Relaxed structures: Fm-3m ScN(100) on Fm-3m SnF3(100)

4 cells of ScN(100) on 1 of SnF3(100), with [01-1] along [011]; the film is strained by −3.6% and −3.6% in the plane and +1.9% along its normal. The learned potential PET-MAD placed the film on the substrate, for up to three pairs of terminations. DFT then relaxed up to 6 Å on each side of the interface, with the rest of the substrate held and the rest of the film rigid, and the same atoms of each slab alone.

The interface (30 F, 40 N, 40 Sc and 10 Sn atoms), relaxed in r2SCAN+rVV10:
120
Lattice="6.1395 0 0 0 6.1395 0 0 0 56" pbc="T T F"
F 6.086 0.199 7.233
Sn 3.082 2.627 8.916
F 1.417 4.397 8.853
F 4.707 4.386 8.889
Sn 6.131 5.793 9.062
F 1.4 1.028 9.525
F 4.718 1.019 9.563
F 0.011 5.295 10.984
F 3.069 3.047 11.059
Sn 0 0 13.088
F 1.667 1.667 13.088
F 4.472 1.667 13.088
Sn 3.07 3.07 13.088
F 1.667 4.472 13.088
F 4.472 4.472 13.088
F 3.07 3.07 15.071
F 0 0 15.446
Sn 0 0 17.429
F 1.402 1.402 17.429
F 4.737 1.402 17.429
Sn 3.07 3.07 17.429
F 1.402 4.737 17.429
F 4.737 4.737 17.429
F 0 0 19.413
F 3.07 3.07 19.788
Sn 0 0 21.771
F 1.667 1.667 21.771
F 4.472 1.667 21.771
Sn 3.07 3.07 21.771
F 1.667 4.472 21.771
F 4.472 4.472 21.771
F 2.891 2.96 23.748
F 3.681 0.036 24.034
F 0.559 0.668 23.958
Sn 0.762 2.567 24.725
Sn 3.69 6.085 25.93
F 2.176 1.481 26.014
F 5.122 1.462 26.038
F 2.221 4.68 26.033
F 5.117 4.667 26.04
N 3.66 6.138 27.995
Sc 2.094 4.556 28.236
Sc 5.236 4.553 28.235
Sc 2.1 1.55 28.295
Sc 5.23 1.554 28.268
N 0.597 3.051 28.31
N 3.663 3.058 28.396
N 0.594 6.127 28.393
Sc 3.665 3.061 30.535
Sc 0.592 6.121 30.534
N 2.138 1.512 30.55
N 5.189 1.512 30.554
Sc 0.593 3.059 30.577
N 2.137 4.6 30.556
N 5.191 4.599 30.554
Sc 3.665 6.122 30.631
N 0.594 3.055 32.831
N 3.664 6.125 32.82
Sc 2.126 1.523 32.853
Sc 5.201 1.523 32.851
N 3.663 3.055 32.884
Sc 2.126 4.588 32.852
Sc 5.201 4.588 32.854
N 0.594 6.126 32.884
N 2.128 1.52 35.139
N 5.198 1.52 35.139
Sc 0.594 3.055 35.139
Sc 3.663 3.055 35.139
N 2.128 4.59 35.139
N 5.198 4.59 35.139
Sc 0.594 6.125 35.139
Sc 3.663 6.125 35.139
Sc 2.128 1.52 37.433
Sc 5.198 1.52 37.433
N 0.594 3.055 37.433
N 3.663 3.055 37.433
Sc 2.128 4.59 37.433
Sc 5.198 4.59 37.433
N 0.594 6.125 37.433
N 3.663 6.125 37.433
N 2.128 1.52 39.727
N 5.198 1.52 39.727
Sc 0.594 3.055 39.727
Sc 3.663 3.055 39.727
N 2.128 4.59 39.727
N 5.198 4.59 39.727
Sc 0.594 6.125 39.727
Sc 3.663 6.125 39.727
Sc 2.128 1.52 42.021
Sc 5.198 1.52 42.021
N 0.594 3.055 42.021
N 3.663 3.055 42.021
Sc 2.128 4.59 42.021
Sc 5.198 4.59 42.021
N 0.594 6.125 42.021
N 3.663 6.125 42.021
N 2.128 1.52 44.315
N 5.198 1.52 44.315
Sc 0.594 3.055 44.315
Sc 3.663 3.055 44.315
N 2.128 4.59 44.315
N 5.198 4.59 44.315
Sc 0.594 6.125 44.315
Sc 3.663 6.125 44.315
Sc 2.13 1.52 46.564
Sc 5.2 1.52 46.564
N 0.594 3.055 46.579
N 3.663 3.055 46.579
Sc 2.13 4.59 46.564
Sc 5.2 4.59 46.564
N 0.594 6.125 46.579
N 3.663 6.125 46.579
N 2.129 1.52 48.808
N 5.199 1.52 48.808
Sc 0.594 3.053 48.787
Sc 3.664 3.053 48.787
N 2.129 4.59 48.808
N 5.199 4.59 48.808
Sc 0.594 6.123 48.787
Sc 3.664 6.123 48.787

The strained slab of Fm-3m ScN(100) alone (40 N and 40 Sc atoms), relaxed in r2SCAN+rVV10:
80
Lattice="6.1395 0 0 0 6.1395 0 0 0 33.6" pbc="T T F"
Sc 2.126 1.518 6.538
Sc 5.195 1.518 6.538
N 0.591 3.053 6.537
N 3.66 3.053 6.538
Sc 2.126 4.588 6.538
Sc 5.196 4.588 6.538
N 0.591 6.123 6.538
N 3.66 6.123 6.537
N 2.126 1.518 8.768
N 5.195 1.518 8.768
Sc 0.591 3.053 8.775
Sc 3.66 3.053 8.774
N 2.126 4.588 8.768
N 5.195 4.588 8.768
Sc 0.591 6.123 8.774
Sc 3.66 6.123 8.774
Sc 2.126 1.518 11.059
Sc 5.195 1.518 11.059
N 0.591 3.053 11.059
N 3.66 3.053 11.059
Sc 2.126 4.588 11.059
Sc 5.195 4.588 11.059
N 0.591 6.123 11.059
N 3.66 6.123 11.059
N 2.126 1.518 13.339
N 5.195 1.518 13.339
Sc 0.591 3.053 13.339
Sc 3.66 3.053 13.339
N 2.126 4.588 13.339
N 5.195 4.588 13.339
Sc 0.591 6.123 13.339
Sc 3.66 6.123 13.339
Sc 2.126 1.518 15.633
Sc 5.195 1.518 15.633
N 0.591 3.053 15.633
N 3.66 3.053 15.633
Sc 2.126 4.588 15.633
Sc 5.195 4.588 15.633
N 0.591 6.123 15.633
N 3.66 6.123 15.633
N 2.126 1.518 17.927
N 5.195 1.518 17.927
Sc 0.591 3.053 17.927
Sc 3.66 3.053 17.927
N 2.126 4.588 17.927
N 5.195 4.588 17.927
Sc 0.591 6.123 17.927
Sc 3.66 6.123 17.927
Sc 2.126 1.518 20.221
Sc 5.195 1.518 20.221
N 0.591 3.053 20.221
N 3.66 3.053 20.221
Sc 2.126 4.588 20.221
Sc 5.195 4.588 20.221
N 0.591 6.123 20.221
N 3.66 6.123 20.221
N 2.126 1.518 22.515
N 5.195 1.518 22.515
Sc 0.591 3.053 22.515
Sc 3.66 3.053 22.515
N 2.126 4.588 22.515
N 5.195 4.588 22.515
Sc 0.591 6.123 22.515
Sc 3.66 6.123 22.515
Sc 2.127 1.518 24.764
Sc 5.197 1.518 24.764
N 0.591 3.053 24.779
N 3.66 3.053 24.779
Sc 2.127 4.588 24.764
Sc 5.197 4.588 24.764
N 0.591 6.122 24.779
N 3.66 6.122 24.779
N 2.126 1.518 27.009
N 5.196 1.518 27.009
Sc 0.591 3.051 26.986
Sc 3.661 3.051 26.986
N 2.126 4.588 27.009
N 5.196 4.588 27.009
Sc 0.591 6.121 26.986
Sc 3.661 6.121 26.986
